Relaxed surfaces of YHf3BN3 (Pm-3m)

Miller indices refer to the conventional cell with roughly a = 4.7 Å. A slab's termination, or an adsorbate's site, needn't be the most stable one. Unless it was free, the lattice is the bulk crystal's, which may come from another functional.

A (100) slab (3 B, 9 Hf, 9 N and 3 Y atoms), relaxed in r2SCAN with the first 8 atoms held:
24
Lattice="4.6779 0 0 0 4.6779 0 0 0 26.9946" pbc="T T F"
N 0 0 12.328
Hf 2.339 0 12.328
Hf 0 2.339 12.328
B 2.339 2.339 12.328
Y 0 0 14.667
N 2.339 0 14.667
N 0 2.339 14.667
Hf 2.339 2.339 14.667
B 2.339 2.339 7.595
N 0 0 7.668
Hf 2.339 0 7.761
Hf 0 2.339 7.761
N 2.339 0 9.942
N 0 2.339 9.942
Y 0 0 10.01
Hf 2.339 2.339 9.993
N 0 0 17.037
Hf 2.339 0 16.979
Hf 0 2.339 16.979
B 2.339 2.339 17.023
Hf 2.339 2.339 19.203
N 2.339 0 19.282
N 0 2.339 19.282
Y 0 0 19.402
